Relaxed structures from a DFT study of an adatom of Si on free-standing monolayer 2H-WS2

They can include metastable forms and reference structures, such as a clean host or a free molecule. Learned potentials proposed many of the starting structures, and made any amorphous part.

A slab (S72SiW36, charge +2), relaxed in r2SCAN+rVV10:
109
Lattice="19.0199 0 0 -9.5099 16.4717 0 0 0 19" pbc="T T F"
S 6.338 1.831 7.236
S 9.51 1.83 7.225
S 12.682 1.831 7.236
S 4.756 4.572 7.236
S 7.925 4.575 7.222
S 11.095 4.575 7.222
S 14.265 4.572 7.236
S -3.17 7.316 7.232
S 0 7.307 7.24
S 3.171 7.316 7.232
S 6.341 7.32 7.225
S 9.51 7.32 7.222
S 12.679 7.32 7.225
S -4.759 10.067 7.232
S -1.587 10.064 7.23
S 1.587 10.064 7.23
S 4.759 10.067 7.232
S 7.928 10.066 7.236
S 11.093 10.066 7.236
S -3.182 12.818 7.24
S 0 12.813 7.23
S 3.182 12.818 7.24
S -1.588 15.559 7.232
S 1.589 15.559 7.232
S 0 1.815 7.312
S 3.169 1.829 7.258
S 15.851 1.829 7.258
S -1.588 4.558 7.258
S 1.589 4.558 7.258
S -6.356 12.817 7.258
S 6.357 12.816 7.258
S 9.51 12.812 7.258
S -7.938 15.563 7.311
S -4.768 15.567 7.258
S 4.768 15.567 7.258
S 7.938 15.563 7.312
W 3.186 0.028 8.841
W 6.347 0.005 8.805
W 9.51 0.003 8.792
W 12.673 0.005 8.805
W 15.834 0.028 8.841
W 1.618 2.745 8.841
W 7.929 2.749 8.791
W 11.091 2.749 8.791
W 17.403 2.745 8.841
W 4.768 2.752 8.813
W 14.252 2.752 8.813
W 0 5.483 8.815
W 3.179 5.493 8.805
W 6.346 5.492 8.791
W 9.51 5.49 8.786
W 12.675 5.492 8.791
W 15.842 5.493 8.805
W -1.586 8.234 8.796
W 1.587 8.234 8.796
W 4.758 8.234 8.793
W 7.927 8.23 8.791
W 11.094 8.23 8.791
W 14.262 8.234 8.793
W -3.172 10.98 8.796
W 0 10.981 8.792
W 3.173 10.98 8.796
W 6.342 10.971 8.805
W 9.51 10.966 8.813
W 12.679 10.971 8.805
W -4.76 13.729 8.815
W -1.585 13.728 8.796
W 1.586 13.728 8.796
W 4.761 13.729 8.815
W 7.941 13.698 8.841
W 11.079 13.698 8.841
W 0 0 8.877
S 6.361 1.837 10.367
S 9.51 1.833 10.356
S 12.659 1.837 10.367
S 0 1.91 10.437
S 3.212 1.854 10.408
S 15.808 1.854 10.408
S -1.601 4.599 10.382
S 1.602 4.599 10.382
S 4.772 4.589 10.367
S 7.931 4.578 10.354
S 11.089 4.578 10.354
S 14.248 4.589 10.367
S -3.174 7.328 10.361
S 0 7.326 10.364
S 3.175 7.328 10.361
S 6.343 7.318 10.356
S 9.51 7.313 10.354
S 12.677 7.318 10.356
S 7.921 10.044 10.367
S 11.099 10.044 10.367
S -4.75 10.058 10.361
S -1.584 10.066 10.357
S 1.584 10.066 10.357
S 4.751 10.058 10.361
S -6.327 12.785 10.382
S -3.164 12.808 10.364
S 0 12.81 10.357
S 3.165 12.808 10.364
S 6.328 12.785 10.382
S 9.51 12.762 10.408
S -7.855 15.516 10.436
S 7.856 15.516 10.436
S -4.726 15.558 10.382
S -1.576 15.556 10.361
S 1.576 15.556 10.361
S 4.727 15.558 10.382
Si 0 -0.001 11.778

A slab (S72SiW36, net moment 2 μB), relaxed in r2SCAN+rVV10:
109
Lattice="19.0199 0 0 -9.5099 16.4717 0 0 0 19" pbc="T T F"
S 3.178 1.828 6.836
S 6.342 1.829 6.845
S 9.51 1.829 6.846
S 12.678 1.829 6.844
S 15.843 1.828 6.836
S -1.587 4.582 6.835
S 1.588 4.582 6.836
S 4.756 4.575 6.844
S 7.926 4.575 6.845
S 11.094 4.575 6.844
S 14.265 4.575 6.844
S -3.17 7.323 6.845
S 0 7.32 6.847
S 3.171 7.322 6.845
S 6.34 7.321 6.845
S 9.51 7.32 6.845
S 12.68 7.321 6.844
S -4.754 10.066 6.846
S -1.584 10.066 6.847
S 1.585 10.066 6.847
S 4.754 10.066 6.846
S 7.925 10.065 6.845
S 11.095 10.065 6.845
S -6.338 12.809 6.845
S -3.169 12.811 6.847
S 0 12.811 6.848
S 3.17 12.811 6.847
S 6.339 12.809 6.845
S 9.51 12.81 6.844
S -7.92 15.55 6.836
S -4.755 15.556 6.847
S -1.584 15.555 6.847
S 1.585 15.555 6.847
S 4.756 15.556 6.847
S 7.92 15.551 6.836
S 0.001 1.829 6.859
W 3.165 0.002 8.407
W 6.341 0 8.409
W 9.51 -0.001 8.41
W 12.68 0 8.409
W 15.855 0.002 8.406
W 4.757 2.743 8.406
W 7.925 2.745 8.408
W 11.095 2.745 8.408
W 14.264 2.743 8.405
W 1.607 2.756 8.397
W 17.414 2.757 8.397
W -3.169 5.492 8.405
W 0 5.484 8.406
W 3.17 5.492 8.406
W 6.341 5.49 8.407
W 9.51 5.49 8.407
W 12.679 5.49 8.406
W -4.755 8.235 8.408
W -1.585 8.235 8.409
W 1.586 8.235 8.409
W 4.756 8.235 8.408
W 7.925 8.235 8.407
W 11.095 8.235 8.407
W -6.34 10.98 8.408
W -3.17 10.981 8.41
W 0 10.98 8.411
W 3.17 10.981 8.41
W 6.34 10.98 8.408
W 9.51 10.98 8.407
W -7.922 13.726 8.406
W -4.755 13.725 8.409
W -1.585 13.726 8.411
W 1.586 13.726 8.411
W 4.756 13.725 8.409
W 7.923 13.727 8.406
W 9.51 16.447 8.397
S 0 1.83 9.964
S 3.171 1.832 9.972
S 6.341 1.83 9.971
S 9.51 1.83 9.971
S 12.68 1.831 9.97
S 15.85 1.833 9.971
S -1.587 4.574 9.971
S 1.587 4.574 9.971
S 4.756 4.575 9.969
S 7.925 4.575 9.97
S 11.095 4.576 9.97
S 14.265 4.575 9.968
S -3.171 7.32 9.97
S 0 7.316 9.969
S 3.171 7.32 9.971
S 6.341 7.32 9.97
S 9.51 7.32 9.97
S 12.68 7.32 9.97
S -4.755 10.065 9.971
S -1.585 10.065 9.973
S 1.585 10.065 9.973
S 4.756 10.065 9.971
S 7.926 10.065 9.971
S 11.095 10.065 9.97
S -6.34 12.81 9.971
S -3.17 12.811 9.973
S 0 12.811 9.973
S 3.171 12.811 9.973
S 6.341 12.81 9.971
S 9.51 12.811 9.969
S -7.927 15.554 9.972
S -4.758 15.558 9.97
S -1.585 15.556 9.973
S 1.586 15.557 9.973
S 4.759 15.558 9.969
S 7.927 15.555 9.972
Si -0.002 1.835 12.165

A slab (S72SiW36), relaxed in r2SCAN+rVV10:
109
Lattice="19.0199 0 0 -9.5099 16.4717 0 0 0 19" pbc="T T F"
S 15.838 1.837 7.05
S -0.001 1.822 7.128
S 3.162 1.835 7.096
S 6.334 1.834 7.085
S 9.504 1.831 7.076
S 12.674 1.83 7.071
S -1.581 4.577 7.086
S 1.589 4.561 7.109
S 4.749 4.577 7.099
S 7.918 4.579 7.085
S 11.087 4.58 7.074
S 14.262 4.58 7.071
S -3.166 7.323 7.08
S 0.006 7.309 7.1
S 3.17 7.317 7.102
S 6.336 7.323 7.096
S 9.503 7.325 7.085
S 12.676 7.326 7.076
S -4.754 10.066 7.078
S -1.578 10.062 7.085
S 1.592 10.062 7.097
S 4.758 10.067 7.102
S 7.921 10.07 7.099
S 11.088 10.069 7.085
S -6.341 12.81 7.079
S -3.165 12.808 7.077
S 0.007 12.807 7.085
S 3.183 12.812 7.1
S 6.354 12.815 7.11
S 9.501 12.815 7.097
S -7.93 15.559 7.081
S -4.754 15.558 7.079
S -1.585 15.555 7.078
S 1.585 15.552 7.08
S 4.755 15.552 7.086
S 7.931 15.561 7.128
W 6.342 0 8.643
W 9.51 0 8.64
W 12.675 0.004 8.64
W 15.834 0.051 8.637
W 7.923 2.746 8.644
W 11.09 2.749 8.635
W 14.262 2.747 8.632
W 17.383 2.733 8.638
W 9.507 5.492 8.643
W 12.674 5.493 8.635
W 15.844 5.492 8.64
W -4.755 8.236 8.64
W 11.093 8.237 8.644
W -6.339 10.98 8.643
W -3.168 10.98 8.642
W -7.92 13.726 8.649
W -4.751 13.724 8.639
W -1.583 13.725 8.642
W -6.337 16.467 8.648
W 1.598 2.736 8.675
W 4.755 2.743 8.659
W 0.002 5.477 8.664
W 3.17 5.489 8.667
W 6.339 5.491 8.656
W -1.585 8.233 8.65
W 1.586 8.234 8.662
W 4.756 8.235 8.663
W 7.924 8.236 8.656
W 0.002 10.979 8.652
W 3.172 10.981 8.662
W 6.341 10.982 8.668
W 9.512 10.982 8.659
W 1.587 13.727 8.65
W 4.767 13.731 8.664
W 7.94 13.72 8.676
W -9.485 16.457 8.683
S 3.181 1.818 10.229
S 6.346 1.825 10.211
S 9.511 1.831 10.202
S 12.674 1.837 10.198
S 15.834 1.839 10.226
S -1.606 4.567 10.208
S 1.589 4.574 10.235
S 4.76 4.573 10.224
S 7.929 4.573 10.211
S 11.094 4.576 10.2
S 14.256 4.577 10.198
S -3.175 7.319 10.207
S -0.005 7.316 10.219
S 3.17 7.322 10.228
S 6.343 7.319 10.222
S 9.514 7.318 10.211
S 12.679 7.319 10.202
S -4.754 10.064 10.204
S -1.587 10.066 10.211
S 1.582 10.067 10.222
S 4.754 10.065 10.228
S 7.929 10.063 10.224
S 11.102 10.063 10.211
S -6.33 12.807 10.207
S -3.168 12.81 10.204
S -0.001 12.813 10.211
S 3.171 12.818 10.219
S 6.343 12.809 10.235
S 9.526 12.808 10.229
S -7.891 15.537 10.216
S -4.746 15.55 10.207
S -1.583 15.556 10.204
S 1.584 15.562 10.207
S 4.751 15.579 10.208
S -0.054 1.826 10.288
S 7.902 15.606 10.288
Si 18.27 0.432 11.95

A slab (S72SiW36, charge +1, net moment 1 μB), relaxed in r2SCAN+rVV10:
109
Lattice="19.0199 0 0 -9.5099 16.4717 0 0 0 19" pbc="T T F"
S 0 1.818 7.099
S 3.173 1.823 7.094
S 6.339 1.826 7.088
S 9.511 1.827 7.082
S 12.682 1.827 7.087
S 15.848 1.823 7.094
S -1.586 4.569 7.078
S 1.587 4.569 7.079
S 4.757 4.569 7.077
S 7.925 4.569 7.073
S 11.095 4.569 7.073
S 14.264 4.569 7.077
S -3.17 7.319 7.07
S 0 7.32 7.071
S 3.17 7.319 7.071
S 6.339 7.316 7.069
S 9.51 7.314 7.067
S 12.681 7.316 7.069
S -4.755 10.067 7.075
S -1.586 10.071 7.075
S 1.586 10.071 7.075
S 4.755 10.067 7.075
S 7.924 10.062 7.073
S 11.097 10.062 7.073
S -6.342 12.814 7.092
S -3.176 12.82 7.089
S 0.001 12.817 7.083
S 3.178 12.82 7.089
S 6.343 12.814 7.092
S 9.511 12.805 7.083
S -7.929 15.559 7.133
S -4.765 15.566 7.104
S -1.587 15.559 7.089
S 1.589 15.559 7.089
S 4.766 15.566 7.104
S 7.93 15.559 7.134
W 7.927 2.745 8.645
W 11.094 2.745 8.644
W -3.172 5.492 8.637
W 0.001 5.492 8.638
W 3.173 5.492 8.638
W 6.342 5.489 8.636
W 9.51 5.487 8.634
W 12.679 5.489 8.635
W -4.755 8.233 8.634
W -1.585 8.236 8.634
W 1.586 8.236 8.634
W 4.756 8.233 8.634
W 7.925 8.228 8.632
W 11.095 8.228 8.632
W -3.171 10.981 8.642
W 0 10.982 8.64
W 3.172 10.981 8.641
W 6.341 10.973 8.643
W 9.51 10.965 8.641
W 12.68 10.973 8.643
W 1.586 13.728 8.65
W 0.001 0.016 8.686
W 3.179 0.019 8.678
W 6.343 0.002 8.658
W 9.511 0.001 8.65
W 12.678 0.002 8.658
W 15.842 0.019 8.677
W 1.591 2.749 8.653
W 4.759 2.749 8.653
W 14.262 2.749 8.652
W 17.43 2.749 8.653
W -4.76 13.729 8.66
W -1.585 13.728 8.65
W 4.761 13.729 8.66
W 7.939 13.695 8.662
W 11.083 13.696 8.662
S 6.347 1.837 10.216
S 9.511 1.833 10.21
S 12.674 1.837 10.216
S 0 1.873 10.223
S 3.18 1.853 10.23
S 15.841 1.853 10.229
S -1.587 4.588 10.205
S 1.588 4.588 10.206
S 4.76 4.586 10.205
S 7.927 4.578 10.202
S 11.094 4.579 10.202
S 14.261 4.586 10.205
S -3.17 7.322 10.198
S 0 7.324 10.197
S 3.171 7.323 10.198
S 6.341 7.318 10.197
S 9.51 7.315 10.196
S 12.68 7.318 10.197
S 7.924 10.048 10.202
S 11.096 10.048 10.202
S -4.753 10.057 10.202
S -1.584 10.063 10.201
S 1.585 10.063 10.201
S 4.754 10.058 10.202
S -6.336 12.79 10.218
S -3.168 12.807 10.212
S 0.001 12.808 10.21
S 3.169 12.807 10.212
S 6.337 12.789 10.218
S 9.511 12.771 10.226
S -4.741 15.558 10.229
S -1.58 15.556 10.216
S 1.581 15.556 10.216
S 4.742 15.558 10.228
S -7.913 15.515 10.254
S 7.914 15.515 10.255
Si 9.509 15.764 11.933

A slab (S72SiW36, charge +2), relaxed in HSE06:
109
Lattice="18.9535 0 0 -9.4768 16.4142 0 0 0 19" pbc="T T F"
S 6.315 1.825 7.235
S 9.477 1.824 7.224
S 12.638 1.825 7.235
S 4.738 4.557 7.235
S 7.897 4.559 7.221
S 11.056 4.56 7.221
S 14.215 4.557 7.235
S -3.159 7.291 7.231
S 0 7.281 7.239
S 3.159 7.291 7.231
S 6.318 7.295 7.224
S 9.477 7.295 7.221
S 12.635 7.295 7.224
S -4.742 10.033 7.231
S -1.581 10.03 7.229
S 1.581 10.03 7.229
S 4.742 10.033 7.231
S 7.899 10.032 7.235
S 11.054 10.032 7.235
S -3.171 12.773 7.239
S 0 12.769 7.229
S 3.171 12.774 7.239
S -1.583 15.504 7.231
S 1.583 15.504 7.231
S 0 1.808 7.314
S 3.157 1.823 7.259
S 15.796 1.823 7.26
S -1.583 4.542 7.258
S 1.582 4.542 7.258
S -6.335 12.773 7.258
S 6.334 12.773 7.258
S 9.477 12.768 7.26
S -7.912 15.51 7.314
S -4.753 15.514 7.258
S 4.752 15.514 7.258
S 7.912 15.511 7.314
W 3.174 0.027 8.838
W 6.325 0.005 8.8
W 9.477 0.003 8.787
W 12.629 0.005 8.8
W 15.779 0.027 8.838
W 1.611 2.736 8.838
W 4.751 2.743 8.807
W 7.901 2.739 8.785
W 11.052 2.739 8.785
W 14.202 2.743 8.808
W 17.343 2.736 8.838
W 0 5.465 8.811
W 3.167 5.475 8.8
W 6.323 5.473 8.785
W 9.477 5.471 8.78
W 12.63 5.473 8.785
W 15.787 5.475 8.8
W -1.581 8.206 8.79
W 1.581 8.206 8.79
W 4.741 8.206 8.787
W 7.898 8.202 8.785
W 11.055 8.202 8.785
W 14.213 8.206 8.787
W -3.161 10.942 8.79
W 0 10.943 8.786
W 3.161 10.942 8.79
W 6.319 10.934 8.8
W 9.477 10.928 8.808
W 12.635 10.934 8.8
W -4.744 13.682 8.811
W -1.58 13.68 8.79
W 1.58 13.68 8.79
W 4.744 13.682 8.811
W 7.913 13.651 8.838
W 11.04 13.651 8.838
W 0 0 8.878
S 9.477 1.827 10.345
S 7.903 4.563 10.343
S 11.05 4.563 10.343
S 6.321 7.294 10.345
S 9.477 7.289 10.343
S 12.633 7.294 10.345
S -1.578 10.032 10.347
S 1.578 10.032 10.347
S 0 12.765 10.347
S 3.203 1.849 10.398
S 6.339 1.831 10.357
S 12.614 1.831 10.357
S 15.751 1.849 10.398
S 0 1.905 10.431
S -1.596 4.585 10.373
S 1.596 4.584 10.373
S 4.755 4.574 10.357
S 14.198 4.574 10.357
S -3.164 7.303 10.351
S 0 7.302 10.354
S 3.164 7.304 10.351
S -4.734 10.023 10.351
S 4.734 10.023 10.351
S 7.893 10.009 10.357
S 11.06 10.009 10.357
S -6.304 12.74 10.373
S 6.304 12.74 10.373
S 9.477 12.716 10.398
S -3.153 12.763 10.354
S 3.152 12.763 10.354
S -7.827 15.461 10.43
S -4.709 15.504 10.373
S -1.57 15.502 10.351
S 1.57 15.502 10.351
S 4.708 15.504 10.373
S 7.826 15.462 10.43
Si -0.001 0 11.779

A slab (S72SiW36, charge +1, net moment 1 μB), relaxed in HSE06:
109
Lattice="18.9535 0 0 -9.4768 16.4142 0 0 0 19" pbc="T T F"
S 0 1.813 7.085
S 3.162 1.818 7.082
S 6.317 1.821 7.076
S 9.477 1.822 7.071
S 12.637 1.821 7.076
S 15.792 1.818 7.082
S -1.581 4.556 7.067
S 1.581 4.556 7.067
S 4.74 4.555 7.066
S 7.898 4.555 7.064
S 11.056 4.555 7.064
S 14.214 4.555 7.066
S -3.159 7.295 7.061
S 0 7.296 7.061
S 3.159 7.295 7.061
S 6.317 7.292 7.059
S 9.477 7.29 7.058
S 12.637 7.292 7.059
S -4.737 10.033 7.065
S -1.58 10.036 7.065
S 1.581 10.037 7.065
S 4.738 10.033 7.065
S 7.896 10.028 7.063
S 11.058 10.028 7.063
S -6.32 12.769 7.08
S -3.165 12.776 7.078
S 0 12.773 7.073
S 3.166 12.776 7.078
S 6.32 12.769 7.08
S 9.477 12.762 7.072
S -7.9 15.506 7.119
S -4.748 15.513 7.091
S -1.582 15.505 7.077
S 1.582 15.505 7.077
S 4.748 15.513 7.092
S 7.901 15.506 7.119
W 6.32 0.003 8.641
W 9.477 0.002 8.634
W 12.634 0.003 8.642
W -1.584 2.741 8.635
W 1.584 2.74 8.635
W 4.742 2.74 8.636
W 7.899 2.737 8.63
W 11.055 2.737 8.63
W 14.212 2.74 8.636
W -3.161 5.474 8.622
W 0 5.474 8.622
W 3.161 5.474 8.622
W 6.32 5.471 8.621
W 9.477 5.469 8.62
W 12.634 5.471 8.621
W -4.738 8.205 8.62
W -1.58 8.209 8.62
W 1.58 8.209 8.62
W 4.739 8.206 8.62
W 7.898 8.201 8.618
W 11.056 8.201 8.618
W -3.16 10.944 8.627
W 0 10.945 8.625
W 3.16 10.944 8.627
W 6.318 10.936 8.628
W 9.477 10.929 8.626
W 12.636 10.936 8.628
W -4.743 13.682 8.644
W -1.58 13.681 8.634
W 1.58 13.681 8.634
W 4.744 13.682 8.644
W 7.909 13.651 8.646
W 11.045 13.65 8.646
W 0 0.016 8.665
W 3.167 0.019 8.661
W 15.787 0.019 8.661
S 3.168 1.849 10.207
S 6.324 1.831 10.195
S 9.477 1.828 10.19
S 12.63 1.831 10.195
S 15.786 1.849 10.207
S 0 1.864 10.201
S -1.581 4.573 10.185
S 1.582 4.573 10.184
S 4.742 4.57 10.185
S 7.899 4.563 10.183
S 11.055 4.563 10.183
S 14.212 4.57 10.185
S -3.159 7.298 10.179
S 0 7.299 10.178
S 3.159 7.298 10.179
S 6.319 7.294 10.178
S 9.477 7.291 10.178
S 12.635 7.294 10.178
S -4.736 10.023 10.183
S -1.579 10.029 10.182
S 1.579 10.029 10.182
S 4.737 10.024 10.183
S 7.896 10.015 10.183
S 11.058 10.015 10.183
S -6.313 12.746 10.197
S 6.314 12.746 10.197
S 9.477 12.729 10.205
S -3.157 12.763 10.192
S 0 12.764 10.19
S 3.158 12.763 10.192
S -7.888 15.465 10.229
S -4.724 15.504 10.207
S -1.575 15.503 10.195
S 1.575 15.503 10.195
S 4.725 15.504 10.207
S 7.888 15.465 10.23
Si 9.478 15.689 11.942

A slab (S72SiW36, net moment 2 μB), relaxed in HSE06:
109
Lattice="18.9535 0 0 -9.4768 16.4142 0 0 0 19" pbc="T T F"
S 3.165 1.822 6.83
S 6.32 1.823 6.837
S 9.477 1.823 6.837
S 12.634 1.823 6.837
S 15.789 1.822 6.83
S -1.581 4.566 6.83
S 1.581 4.565 6.831
S 4.738 4.559 6.836
S 7.898 4.559 6.836
S 11.056 4.559 6.836
S 14.215 4.559 6.836
S -3.159 7.297 6.837
S 0 7.294 6.839
S 3.159 7.297 6.837
S 6.318 7.296 6.836
S 9.477 7.295 6.836
S 12.636 7.296 6.836
S -4.738 10.031 6.837
S -1.579 10.031 6.838
S 1.579 10.031 6.838
S 4.738 10.031 6.837
S 7.897 10.031 6.836
S 11.057 10.031 6.836
S -6.316 12.765 6.837
S -3.158 12.767 6.838
S 0 12.767 6.839
S 3.159 12.767 6.838
S 6.317 12.766 6.837
S 9.477 12.767 6.837
S -7.893 15.498 6.831
S -4.739 15.503 6.839
S -1.579 15.502 6.838
S 1.58 15.502 6.838
S 4.74 15.503 6.839
S 7.893 15.498 6.831
S 0 1.824 6.852
W 3.155 0.002 8.395
W 6.318 0 8.396
W 9.477 0 8.396
W 12.636 0.001 8.396
W 15.799 0.002 8.395
W 1.599 2.746 8.388
W 4.74 2.734 8.394
W 7.898 2.736 8.395
W 11.056 2.736 8.395
W 14.214 2.734 8.394
W 17.355 2.747 8.388
W -3.158 5.473 8.394
W 0 5.467 8.395
W 3.158 5.473 8.394
W 6.319 5.472 8.394
W 9.477 5.471 8.394
W 12.635 5.472 8.394
W -4.739 8.207 8.395
W -1.58 8.207 8.396
W 1.58 8.207 8.396
W 4.739 8.207 8.395
W 7.897 8.207 8.394
W 11.056 8.207 8.394
W -6.318 10.942 8.395
W -3.159 10.943 8.396
W 0 10.943 8.396
W 3.159 10.943 8.396
W 6.318 10.942 8.395
W 9.477 10.942 8.394
W -7.895 13.678 8.394
W -4.739 13.678 8.396
W -1.579 13.679 8.396
W 1.58 13.679 8.396
W 4.739 13.678 8.396
W 7.895 13.679 8.394
W 9.477 16.393 8.388
S 0 1.824 9.95
S 3.16 1.826 9.955
S 6.319 1.824 9.953
S 9.477 1.824 9.953
S 12.635 1.824 9.953
S 15.793 1.826 9.955
S -1.582 4.56 9.955
S 1.582 4.559 9.955
S 4.739 4.56 9.952
S 7.898 4.56 9.952
S 11.056 4.56 9.952
S 14.214 4.56 9.952
S -3.16 7.296 9.953
S 0 7.293 9.952
S 3.16 7.296 9.953
S 6.319 7.295 9.952
S 9.477 7.295 9.952
S 12.635 7.295 9.952
S -4.739 10.031 9.953
S -1.579 10.031 9.954
S 1.58 10.03 9.954
S 4.739 10.031 9.953
S 7.898 10.03 9.952
S 11.056 10.03 9.952
S -6.318 12.765 9.953
S -3.159 12.767 9.954
S 0 12.767 9.954
S 3.159 12.767 9.954
S 6.318 12.766 9.953
S 9.477 12.766 9.952
S -7.898 15.5 9.955
S -4.741 15.504 9.952
S -1.579 15.503 9.954
S 1.58 15.503 9.954
S 4.741 15.504 9.952
S 7.898 15.501 9.955
Si 0.001 1.823 12.17

A slab (S72SiW36, charge -1, net moment 1 μB), relaxed in r2SCAN+rVV10:
109
Lattice="19.0199 0 0 -9.5099 16.4717 0 0 0 19" pbc="T T F"
S 15.849 1.845 6.845
S 9.522 12.802 6.846
S -0.002 1.838 6.861
S 3.164 1.827 6.879
S 6.34 1.828 6.877
S 9.51 1.829 6.876
S 12.683 1.83 6.873
S -1.585 4.573 6.882
S 1.584 4.578 6.876
S 4.753 4.576 6.877
S 7.926 4.575 6.877
S 11.096 4.576 6.877
S 14.266 4.577 6.878
S -3.169 7.321 6.883
S -0.001 7.321 6.883
S 3.168 7.321 6.88
S 6.34 7.32 6.876
S 9.511 7.32 6.877
S 12.681 7.321 6.883
S -4.754 10.066 6.884
S -1.585 10.066 6.885
S 1.583 10.066 6.881
S 4.752 10.065 6.874
S 7.927 10.068 6.874
S 11.098 10.065 6.878
S -6.341 12.812 6.882
S -3.169 12.809 6.882
S -0.001 12.809 6.881
S 3.175 12.814 6.88
S 6.336 12.801 6.853
S -7.918 15.55 6.862
S -4.753 15.553 6.876
S -1.585 15.554 6.88
S 1.583 15.554 6.873
S 4.745 15.558 6.854
S 7.929 15.559 6.881
W 0.02 0.012 8.429
W 9.512 0 8.439
W 15.832 0.032 8.404
W 1.573 2.748 8.436
W 4.755 2.745 8.438
W 7.925 2.743 8.439
W 11.095 2.745 8.437
W 14.278 2.741 8.435
W 17.425 2.727 8.435
W -3.171 5.488 8.443
W 0.002 5.49 8.443
W 3.169 5.489 8.441
W 6.339 5.49 8.439
W 9.511 5.49 8.44
W 12.68 5.487 8.442
W -4.754 8.236 8.446
W -1.585 8.235 8.447
W 1.584 8.237 8.445
W 4.757 8.237 8.44
W 7.925 8.235 8.438
W 11.093 8.237 8.442
W -6.342 10.981 8.443
W -3.17 10.981 8.447
W 0.001 10.981 8.446
W 3.17 10.979 8.44
W 6.338 10.984 8.431
W 9.513 10.992 8.435
W -4.753 13.727 8.443
W -1.584 13.724 8.445
W 1.584 13.727 8.44
W 4.777 13.738 8.426
W 7.941 13.694 8.403
W 11.075 13.727 8.435
W -6.342 16.459 8.436
W -3.171 16.47 8.441
W 3.172 16.467 8.431
S -0.004 1.822 10.008
S 3.164 1.826 9.995
S 6.338 1.829 10.002
S 9.512 1.83 10.001
S 12.684 1.825 9.996
S 15.855 1.812 10.01
S -1.587 4.562 10
S 1.584 4.574 10.006
S 4.754 4.574 10.002
S 7.925 4.575 10.002
S 11.095 4.573 10.003
S 14.267 4.568 10.003
S -3.17 7.317 10.008
S 0 7.319 10.009
S 3.172 7.32 10.003
S 6.342 7.321 10.002
S 9.508 7.321 10.003
S 12.678 7.319 10.004
S -4.757 10.067 10.008
S -1.584 10.066 10.009
S 1.588 10.068 10.008
S 4.759 10.07 10.001
S 7.923 10.071 9.997
S 11.09 10.071 10.004
S -6.352 12.816 10.001
S -3.171 12.812 10.009
S 0.004 12.812 10.008
S 3.187 12.821 9.991
S 6.361 12.817 9.993
S 9.495 12.824 10.009
S -7.933 15.557 10.007
S -4.756 15.556 10.005
S -1.584 15.558 10.003
S 1.591 15.557 10.001
S 4.77 15.571 9.992
S 7.939 15.566 10.045
Si 8.062 15.644 12.155

A slab (S72SiW36, charge -1, net moment 3 μB), relaxed in r2SCAN+rVV10:
109
Lattice="19.0199 0 0 -9.5099 16.4717 0 0 0 19" pbc="T T F"
S 0.002 1.837 6.842
S 3.17 1.829 6.848
S 6.342 1.83 6.848
S 9.51 1.83 6.848
S 12.68 1.829 6.849
S 15.849 1.836 6.842
S 1.587 4.577 6.849
S 4.755 4.576 6.848
S 7.925 4.575 6.848
S 11.096 4.575 6.848
S 14.265 4.578 6.849
S 3.169 7.321 6.849
S 6.341 7.32 6.848
S 9.51 7.321 6.848
S 12.68 7.32 6.85
S 4.753 10.065 6.849
S 7.925 10.065 6.848
S 11.098 10.064 6.849
S 6.336 12.806 6.842
S 9.515 12.807 6.841
S -7.917 15.554 6.842
S -4.752 15.556 6.849
S -1.585 15.555 6.849
S 1.584 15.555 6.849
S 4.749 15.555 6.842
S -1.585 4.574 6.851
S -3.169 7.321 6.85
S 0 7.322 6.85
S -4.754 10.066 6.85
S -1.585 10.065 6.851
S 1.586 10.066 6.85
S -6.34 12.811 6.851
S -3.168 12.81 6.85
S 0 12.811 6.85
S 3.171 12.811 6.852
S 7.924 15.555 6.869
W 0.024 0.013 8.401
W 6.342 0 8.409
W 9.51 0 8.409
W 15.826 0.014 8.402
W 1.585 2.747 8.408
W 4.756 2.746 8.408
W 7.926 2.745 8.408
W 11.095 2.745 8.408
W 14.267 2.746 8.408
W 17.435 2.74 8.409
W -3.169 5.491 8.41
W 0.001 5.491 8.41
W 3.171 5.491 8.409
W 6.341 5.491 8.408
W 9.511 5.49 8.408
W 12.679 5.49 8.409
W -4.754 8.236 8.41
W -1.585 8.235 8.411
W 1.586 8.236 8.41
W 4.756 8.235 8.409
W 7.926 8.235 8.408
W 11.095 8.235 8.409
W -6.339 10.98 8.41
W -3.17 10.981 8.411
W 0.001 10.981 8.411
W 3.17 10.98 8.41
W 6.338 10.981 8.408
W 9.512 10.981 8.408
W -4.754 13.726 8.41
W -1.584 13.726 8.41
W 1.585 13.726 8.41
W 4.76 13.729 8.409
W 7.926 13.697 8.401
W 11.091 13.728 8.409
W -6.338 16.47 8.408
W 3.169 16.469 8.408
S 0.003 1.832 9.971
S 3.171 1.83 9.967
S 6.342 1.83 9.968
S 9.51 1.831 9.968
S 12.679 1.829 9.968
S 15.849 1.831 9.972
S -1.585 4.572 9.969
S 1.588 4.576 9.969
S 4.756 4.576 9.968
S 7.925 4.575 9.968
S 11.095 4.575 9.968
S 14.264 4.576 9.969
S -3.169 7.32 9.971
S 0.001 7.321 9.971
S 3.171 7.32 9.969
S 6.342 7.32 9.968
S 9.51 7.321 9.968
S 12.679 7.32 9.969
S -4.755 10.066 9.971
S -1.585 10.065 9.971
S 1.587 10.066 9.971
S 4.755 10.065 9.969
S 7.925 10.064 9.967
S 11.096 10.064 9.969
S -6.342 12.812 9.968
S -3.169 12.811 9.97
S 0.001 12.812 9.971
S 3.172 12.812 9.968
S 6.341 12.808 9.972
S 9.51 12.809 9.972
S -7.921 15.558 9.971
S -4.753 15.558 9.969
S -1.585 15.556 9.97
S 1.585 15.557 9.969
S 4.753 15.558 9.972
S 7.925 15.555 9.958
Si 7.949 15.553 12.159
